Relaxed crystal structures

KFeSi2O6 (Fdd2), relaxed in r2SCAN+U:
{"group": "Fdd2", "cell": {"a": 22.328, "b": 7.452, "c": 7.63}, "sites": [["K", "8a", 0, 0, 0.5], ["Fe", "8a", 0, 0, -0.0321], ["Si", "16b", 0.0857, 0.2691, 0.7304], ["O", "16b", 0.0269, 0.188, 0.8244], ["O", "16b", 0.935, 0.0762, 0.0986], ["O", "16b", 0.1189, 0.1038, 0.627]]}

CsFeGe2O6 (P1), relaxed in r2SCAN+U:
{"group": "P1", "cell": {"a": 5.793, "b": 5.385, "c": 5.792, "alpha": 99.61, "beta": 102.48, "gamma": 98.54}, "sites": [["Cs", "1a", 0.553, 0.553, 0.553], ["Fe", "1a", 0.1933, 0.0647, 0.8137], ["Ge", "1a", 0.7773, 0.2242, 0.0521], ["Ge", "1a", 0.04, 0.8071, 0.2293], ["O", "1a", 0.4872, 0.2843, 0.9835], ["O", "1a", 0.238, 0.9673, 0.5017], ["O", "1a", 0.9527, 0.4928, 0.2753], ["O", "1a", 0.1578, 0.7952, 0.978], ["O", "1a", 0.9045, 0.1867, 0.8056], ["O", "1a", 0.7803, 0.9498, 0.1831]]}

Ca2FeSbO6 (R3), relaxed in r2SCAN+U:
{"group": "R3", "cell": {"a": 5.52, "c": 13.402}, "sites": [["Ca", "3a", 0, 0, 0.28], ["Ca", "3a", 0, 0, 0.7799], ["Fe", "3a", 0, 0, 0.0221], ["Sb", "3a", 0, 0, 0.5208], ["O", "9b", 0.0907, 0.3425, 0.1008], ["O", "9b", 0.6663, 0.9135, 0.6004]]}

LiFe(TeO3)2 (P3), relaxed in r2SCAN+U:
{"group": "P3", "cell": {"a": 5.563, "c": 5.255}, "sites": [["Li", "1a", 0, 0, 0.5], ["Fe", "1a", 0, 0, 0.0037], ["Te", "1b", "1/3", "2/3", 0.4177], ["Te", "1c", "2/3", "1/3", 0.9535], ["O", "3d", 0.1892, 0.328, 0.2446], ["O", "3d", 0.8155, 0.6705, 0.7738]]}

Ca2FeNbO6 (R3), relaxed in r2SCAN+U:
{"group": "R3", "cell": {"a": 5.505, "c": 13.598}, "sites": [["Ca", "3a", 0, 0, 0.28], ["Ca", "3a", 0, 0, 0.7794], ["Fe", "3a", 0, 0, 0.0162], ["Nb", "3a", 0, 0, 0.5143], ["O", "9b", 0.0906, 0.3447, 0.0884], ["O", "9b", 0.6636, 0.9113, 0.5877]]}

KFeSi2O6 (P1), relaxed in r2SCAN+U:
{"group": "P1", "cell": {"a": 11.179, "b": 5.2, "c": 5.364, "alpha": 93.97, "beta": 104.37, "gamma": 98.15}, "sites": [["K", "1a", 0.2765, 0.553, 0.553], ["K", "1a", 0.7752, 0.5182, 0.5778], ["Fe", "1a", 0.0951, 0.0749, 0.8597], ["Fe", "1a", 0.398, 0.2101, 0.1255], ["Si", "1a", 0.887, 0.2257, 0.1032], ["Si", "1a", 0.0127, 0.7885, 0.2871], ["Si", "1a", 0.6086, 0.0446, 0.9137], ["Si", "1a", 0.5309, 0.7814, 0.3533], ["O", "1a", 0.0706, 0.7889, 1.0442], ["O", "1a", 0.9445, 0.2133, 0.8585], ["O", "1a", 0.8968, 0.9599, 0.2472], ["O", "1a", 0.1141, 0.9102, 0.5511], ["O", "1a", 0.9538, 0.4839, 0.3115], ["O", "1a", 0.6107, 0.8453, 1.1385], ["O", "1a", 0.4843, 0.1718, 0.8673], ["O", "1a", 0.4033, 0.8998, 0.2864], ["O", "1a", 0.623, 0.9047, 0.6418], ["O", "1a", 0.5068, 0.4726, 0.3703], ["O", "1a", 0.2427, 0.2918, 1.0086], ["O", "1a", 0.7389, 0.2582, 1.0195]]}

CsFeSi2O6 (P1), relaxed in r2SCAN+U:
{"group": "P1", "cell": {"a": 7.452, "b": 6.945, "c": 7.173, "alpha": 69.72, "beta": 76.46, "gamma": 73.29}, "sites": [["Cs", "1a", 0.2765, 0.2765, 0.2765], ["Cs", "1a", 0.7903, 0.7563, 0.8244], ["Fe", "1a", 0.8728, 1.0083, 0.2224], ["Fe", "1a", 0.7737, 0.3247, 0.5086], ["Si", "1a", 0.2597, 0.8365, 0.9859], ["Si", "1a", 1.0687, 0.2758, 0.7982], ["Si", "1a", 0.3802, 0.5323, 0.7211], ["Si", "1a", 0.53, 0.7557, 0.2978], ["O", "1a", 0.8788, 0.0814, 0.4418], ["O", "1a", 0.1872, 0.4453, 0.7906], ["O", "1a", 0.4064, 0.8566, 0.1108], ["O", "1a", 0.921, 0.2434, 0.0026], ["O", "1a", 0.0659, 0.7949, 0.1302], ["O", "1a", 0.2225, 0.0518, 0.7975], ["O", "1a", 0.3736, 0.6446, 0.8906], ["O", "1a", 0.6382, 0.9323, 0.2792], ["O", "1a", 0.9688, 0.3756, 0.5998], ["O", "1a", 0.3753, 0.7171, 0.505], ["O", "1a", 0.5633, 0.3443, 0.7153], ["O", "1a", 0.672, 0.5356, 0.2865]]}

CsFeSi2O6 (P1), relaxed in r2SCAN+U:
{"group": "P1", "cell": {"a": 11.532, "b": 5.377, "c": 5.479, "alpha": 96.46, "beta": 103.32, "gamma": 99.95}, "sites": [["Cs", "1a", 0.2765, 0.553, 0.57], ["Cs", "1a", 0.7812, 0.5502, 0.5959], ["Fe", "1a", 0.0984, 0.0607, 0.8556], ["Fe", "1a", 0.4042, 0.2163, 0.1112], ["Si", "1a", 0.8934, 0.2124, 0.0914], ["Si", "1a", 0.0118, 0.7881, 0.2668], ["Si", "1a", 0.6127, 0.0465, 0.9024], ["Si", "1a", 0.5289, 0.8004, 0.3278], ["O", "1a", 0.0708, 0.7855, 0.0304], ["O", "1a", 0.9531, 0.1898, 0.8554], ["O", "1a", 0.9026, 0.9573, 0.2284], ["O", "1a", 0.1056, 0.9157, 0.5331], ["O", "1a", 0.9556, 0.4861, 0.2824], ["O", "1a", 0.6053, 0.848, 0.1096], ["O", "1a", 0.5012, 0.1891, 0.8774], ["O", "1a", 0.4101, 0.9223, 0.2647], ["O", "1a", 0.6169, 0.9262, 0.616], ["O", "1a", 0.4983, 0.5017, 0.3439], ["O", "1a", 0.2487, 0.2594, 0.0008], ["O", "1a", 0.7493, 0.2296, 0.0138]]}
